Relaxed structures: Fm-3m CdF2(110) on F-43m AlP(100)

3 cells of CdF2(110) on 4 of AlP(100), with [001] along [001]; the film is strained by +1.6% and −4.2% in the plane and +2.4% along its normal. The learned potential PET-MAD placed the film on the substrate, for up to three pairs of terminations. DFT then relaxed up to 6 Å on each side of the interface, with the rest of the substrate held and the rest of the film rigid, and the same atoms of each slab alone.

The interface (28 Al, 30 Cd, 60 F and 28 P atoms), relaxed in r2SCAN+rVV10:
146
Lattice="3.8633 3.8633 0 -7.7267 7.7267 0 0 0 50.4" pbc="T T F"
P -1.929 3.616 6.837
P 1.932 4.116 6.838
P -5.792 7.479 6.837
P -1.931 7.98 6.838
Al 1.935 1.935 6.865
Al -1.928 5.798 6.865
Al 0.001 0 8.245
Al -3.862 3.863 8.245
Al 0 3.86 8.248
Al -3.864 7.724 8.248
P 0.017 1.929 9.638
P -3.846 5.792 9.638
P -0.017 5.794 9.636
P -3.88 9.657 9.636
Al -1.929 5.795 11.013
Al 1.932 5.794 10.988
Al -5.792 9.659 11.013
Al -1.932 9.657 10.988
P -1.932 3.863 12.365
P 1.932 3.863 12.365
P -5.795 7.727 12.365
P -1.932 7.727 12.365
Al 0 0 13.731
Al -3.863 3.863 13.731
Al 0 3.863 13.731
Al -3.863 7.727 13.731
P 0 1.932 15.097
P -3.863 5.795 15.097
P 0 5.795 15.097
P -3.863 9.658 15.097
Al -1.932 1.932 16.463
Al 1.932 1.932 16.463
Al -5.795 5.795 16.463
Al -1.932 5.795 16.463
P -1.932 3.863 17.829
P 1.932 3.863 17.829
P -5.795 7.727 17.829
P -1.932 7.727 17.829
Al 0.006 0.013 19.196
Al -3.859 3.875 19.188
Al 0.002 3.861 19.188
Al -3.863 7.744 19.198
P 0.035 5.799 20.537
P 0.042 1.942 20.566
P -3.845 5.807 20.56
P -3.869 9.68 20.572
Al -5.787 5.829 21.91
Al -1.883 5.781 21.893
Al 1.965 5.755 21.906
Al 1.946 2.013 21.986
P -1.9 3.836 23.215
P -1.942 7.737 23.239
P -5.744 7.755 23.292
P 2.1 3.924 23.381
Al 0.051 3.886 24.394
Al -3.822 7.774 24.527
Cd -3.903 4.233 24.728
Cd -7.361 7.499 25.145
F -0.125 5.269 25.458
F 0.088 2.564 25.555
F -3.891 6.447 25.631
F -3.687 9.059 25.663
Cd 1.888 5.781 26.342
F -2.587 3.976 26.447
F 2.571 3.758 26.556
F -6.147 8.132 27.15
F -1.739 7.314 27.803
Cd 1.309 2.497 27.991
F 0.737 4.872 28.045
Cd -3.982 7.646 27.95
F -0.921 2.782 28.112
Cd -1.512 5.12 28.088
F -3.712 5.502 28.199
F -4.243 9.787 28.226
F 0.32 1.431 29.876
F -5.067 6.83 29.876
Cd -0.8 8.284 29.872
F 2.064 3.474 29.959
F -2.368 4.06 29.961
Cd 1.808 5.697 29.972
F -0.505 6.033 29.98
F -2.991 8.492 30.003
Cd -3.396 10.779 30.002
Cd 1.129 2.449 31.889
F -1.139 2.757 31.889
F 0.822 4.72 31.889
Cd -1.446 5.025 31.889
F -3.715 5.333 31.889
F -1.754 7.295 31.889
Cd -4.022 7.6 31.889
F -6.29 7.909 31.889
F -4.329 9.871 31.889
F 0.178 1.5 33.835
F 2.08 3.401 33.835
F -2.397 4.076 33.835
Cd 1.773 5.669 33.835
F -0.495 5.977 33.835
F -4.973 6.651 33.835
Cd -0.802 8.244 33.835
F -3.071 8.553 33.835
Cd -3.378 10.82 33.835
Cd 1.129 2.449 35.782
F -1.139 2.757 35.782
F 0.822 4.72 35.782
Cd -1.446 5.025 35.782
F -3.715 5.333 35.782
F -1.754 7.295 35.782
Cd -4.022 7.6 35.782
F -6.29 7.909 35.782
F -4.329 9.871 35.782
F 0.178 1.5 37.728
F 2.08 3.401 37.728
F -2.397 4.076 37.728
Cd 1.773 5.669 37.728
F -0.495 5.977 37.728
F -4.973 6.651 37.728
Cd -0.802 8.244 37.728
F -3.071 8.553 37.728
Cd -3.378 10.82 37.728
Cd 1.129 2.45 39.638
Cd -1.447 5.026 39.638
Cd -4.022 7.601 39.638
F -1.141 2.756 39.668
F 0.823 4.721 39.67
F -3.717 5.332 39.668
F -1.753 7.296 39.67
F -6.292 7.907 39.668
F -4.328 9.872 39.67
F 0.163 1.485 41.57
F 2.094 3.416 41.568
F -2.413 4.06 41.57
F -0.482 5.992 41.568
F -4.989 6.636 41.57
F -3.057 8.568 41.568
Cd 1.772 5.67 41.714
Cd -0.804 8.245 41.714
Cd -3.379 10.821 41.714
Cd 1.128 2.451 43.393
Cd -1.447 5.026 43.393
Cd -4.023 7.602 43.393
F -1.086 2.809 43.596
F 0.766 4.668 43.596
F -3.662 5.385 43.596
F -1.809 7.244 43.596
F -6.237 7.96 43.596
F -4.385 9.819 43.596

The strained slab of Fm-3m CdF2(110) alone (30 Cd and 60 F atoms), relaxed in r2SCAN+rVV10:
90
Lattice="3.8633 3.8633 0 -7.7267 7.7267 0 0 0 30.72" pbc="T T F"
F 0.273 1.548 6.585
F 2.284 3.559 6.585
F -2.303 4.124 6.584
F -0.291 6.135 6.584
F -4.878 6.699 6.586
F -2.867 8.71 6.585
Cd 1.923 5.773 6.786
Cd -0.653 8.349 6.787
Cd -3.228 10.924 6.788
Cd 1.28 2.553 8.477
Cd -1.296 5.129 8.477
Cd -3.871 7.705 8.478
F -0.975 2.874 8.597
F 0.959 4.808 8.598
F -3.55 5.45 8.596
F -1.617 7.384 8.598
F -6.125 8.026 8.597
F -4.192 9.959 8.599
F 0.334 1.607 10.496
F 2.229 3.502 10.495
F -2.243 4.182 10.496
Cd 1.926 5.774 10.536
F -0.346 6.078 10.495
F -4.818 6.758 10.496
Cd -0.651 8.35 10.536
F -2.922 8.654 10.495
Cd -3.226 10.925 10.536
Cd 1.282 2.555 12.441
F -0.986 2.863 12.441
F 0.975 4.825 12.442
Cd -1.293 5.13 12.441
F -3.562 5.439 12.441
F -1.601 7.401 12.442
Cd -3.869 7.706 12.441
F -6.137 8.014 12.441
F -4.176 9.976 12.442
F 0.331 1.606 14.388
F 2.233 3.507 14.388
F -2.245 4.181 14.388
Cd 1.926 5.774 14.388
F -0.342 6.082 14.388
F -4.82 6.757 14.388
Cd -0.65 8.35 14.388
F -2.918 8.658 14.388
Cd -3.225 10.925 14.388
Cd 1.282 2.555 16.334
F -0.986 2.863 16.334
F 0.975 4.825 16.334
Cd -1.293 5.13 16.334
F -3.562 5.439 16.334
F -1.601 7.401 16.334
Cd -3.869 7.706 16.334
F -6.137 8.014 16.334
F -4.176 9.976 16.334
F 0.331 1.606 18.281
F 2.233 3.507 18.28
F -2.245 4.181 18.281
Cd 1.926 5.774 18.28
F -0.342 6.082 18.28
F -4.82 6.757 18.281
Cd -0.65 8.35 18.28
F -2.918 8.658 18.28
Cd -3.225 10.925 18.28
Cd 1.282 2.555 20.19
F -0.988 2.861 20.221
F 0.976 4.826 20.222
Cd -1.294 5.131 20.19
F -3.564 5.437 20.221
F -1.6 7.401 20.222
Cd -3.87 7.706 20.19
F -6.139 8.012 20.221
F -4.176 9.977 20.222
F 0.316 1.59 22.123
F 2.247 3.522 22.121
F -2.26 4.166 22.123
F -0.329 6.097 22.121
F -4.836 6.741 22.123
F -2.904 8.673 22.121
Cd 1.925 5.775 22.266
Cd -0.651 8.351 22.266
Cd -3.226 10.926 22.266
Cd 1.281 2.556 23.945
Cd -1.294 5.132 23.945
Cd -3.87 7.707 23.945
F -0.933 2.914 24.149
F 0.919 4.773 24.148
F -3.509 5.49 24.149
F -1.656 7.349 24.148
F -6.084 8.066 24.149
F -4.232 9.925 24.148

The interface (28 Al, 30 Cd, 60 F and 28 P atoms), relaxed in r2SCAN+rVV10:
146
Lattice="3.8633 3.8633 0 -7.7267 7.7267 0 0 0 51.84" pbc="T T F"
P -1.929 3.85 6.739
P -5.793 7.714 6.739
Al -3.37 3.862 8.431
Al -0.495 3.865 8.435
Al -7.234 7.725 8.431
Al -4.359 7.729 8.435
P 0.002 1.931 9.703
P -3.861 5.794 9.703
P -0.004 5.797 9.706
P -3.867 9.661 9.706
Al 1.932 1.963 11.086
Al -1.931 5.826 11.086
Al 1.933 5.763 11.082
Al -1.93 9.626 11.082
P -1.931 3.861 12.423
P -5.794 7.724 12.423
P 1.931 3.864 12.462
P -1.932 7.727 12.462
Al 0 0 13.803
Al -3.863 3.863 13.803
Al 0 3.863 13.803
Al -3.863 7.727 13.803
P 0 1.932 15.169
P -3.863 5.795 15.169
P 0 5.795 15.169
P -3.863 9.658 15.169
Al -1.932 1.932 16.535
Al 1.932 1.932 16.535
Al -5.795 5.795 16.535
Al -1.932 5.795 16.535
P -1.932 3.863 17.901
P 1.932 3.863 17.901
P -5.795 7.727 17.901
P -1.932 7.727 17.901
Al 0 0 19.267
Al -3.863 3.863 19.267
Al 0 3.863 19.267
Al -3.863 7.727 19.267
P -0.047 1.925 20.645
P -3.834 5.802 20.625
P -0.001 5.8 20.613
P -3.876 9.668 20.659
Al 1.879 1.945 22.009
Al -5.757 5.838 21.98
Al 1.873 5.761 22.02
Al -1.897 5.856 21.986
P -1.93 3.894 23.294
P -5.769 7.747 23.36
P -1.867 7.781 23.379
P 1.799 3.849 23.454
Al -3.791 4.221 24.639
Al -3.831 8.339 24.628
Al -3.857 11.036 24.559
Al -0.167 3.431 24.727
P -3.511 6.309 25.813
P -0.41 1.336 25.897
F 0.232 6.968 25.918
F -0.273 4.375 26.185
F 0.892 1.589 26.951
F -4.731 6.244 26.989
Cd -1.496 6.384 27.318
Cd -3.506 9.192 27.402
Cd 1.562 4.564 27.604
F 3.344 3.345 28.042
F 0.334 6.232 28.517
F -1.742 8.182 28.574
F 0.377 3.224 29.046
F -4.797 8.262 29.036
F -2.448 5.434 29.186
Cd 0.748 0.882 29.483
Cd -4.524 6.064 29.549
Cd -1.795 3.411 29.625
F 2.409 5.104 29.682
F -2.81 10.242 29.7
F 1.725 1.898 31.283
F -3.477 7.063 31.331
F -0.845 4.447 31.39
F 0.984 6.487 31.434
F -1.388 8.895 31.447
F 3.681 3.865 31.532
Cd 1.412 4.145 31.526
Cd -3.747 9.315 31.512
Cd -1.251 6.674 31.554
Cd 0.731 0.907 33.419
F 0.424 3.177 33.419
Cd -1.845 3.482 33.419
F 2.326 5.079 33.419
F -2.152 5.753 33.419
Cd -4.42 6.058 33.419
F -0.25 7.654 33.419
F -4.728 8.328 33.419
F -2.825 10.23 33.419
F 1.682 1.859 35.365
F 3.643 3.821 35.365
Cd 1.375 4.126 35.365
F -0.894 4.435 35.365
F 1.067 6.397 35.365
Cd -1.201 6.702 35.365
F -3.469 7.01 35.365
F -1.508 8.972 35.365
Cd -3.776 9.277 35.365
Cd 0.731 0.907 37.312
F 0.424 3.177 37.312
Cd -1.845 3.482 37.312
F 2.326 5.079 37.311
F -2.152 5.753 37.312
Cd -4.42 6.058 37.312
F -0.25 7.654 37.311
F -4.728 8.328 37.312
F -2.825 10.23 37.311
F 1.682 1.859 39.258
F 3.643 3.821 39.258
Cd 1.375 4.126 39.258
F -0.894 4.435 39.258
F 1.067 6.397 39.258
Cd -1.201 6.702 39.258
F -3.469 7.01 39.258
F -1.508 8.972 39.258
Cd -3.776 9.277 39.258
Cd 0.73 0.908 41.168
F 0.424 3.178 41.199
Cd -1.845 3.483 41.168
F 2.324 5.077 41.198
F -2.151 5.754 41.199
Cd -4.421 6.059 41.168
F -0.252 7.653 41.198
F -4.727 8.329 41.199
F -2.827 10.228 41.198
F 1.696 1.874 43.098
F 3.628 3.806 43.1
F -0.88 4.45 43.098
F 1.052 6.381 43.1
F -3.455 7.025 43.098
F -1.524 8.957 43.1
Cd 1.373 4.127 43.244
Cd -1.202 6.703 43.244
Cd -3.778 9.278 43.244
Cd 0.73 0.908 44.922
Cd -1.846 3.484 44.922
Cd -4.421 6.059 44.922
F 0.368 3.126 45.125
F 2.379 5.13 45.126
F -2.208 5.701 45.125
F -0.197 7.706 45.126
F -4.783 8.277 45.125
F -2.772 10.281 45.126
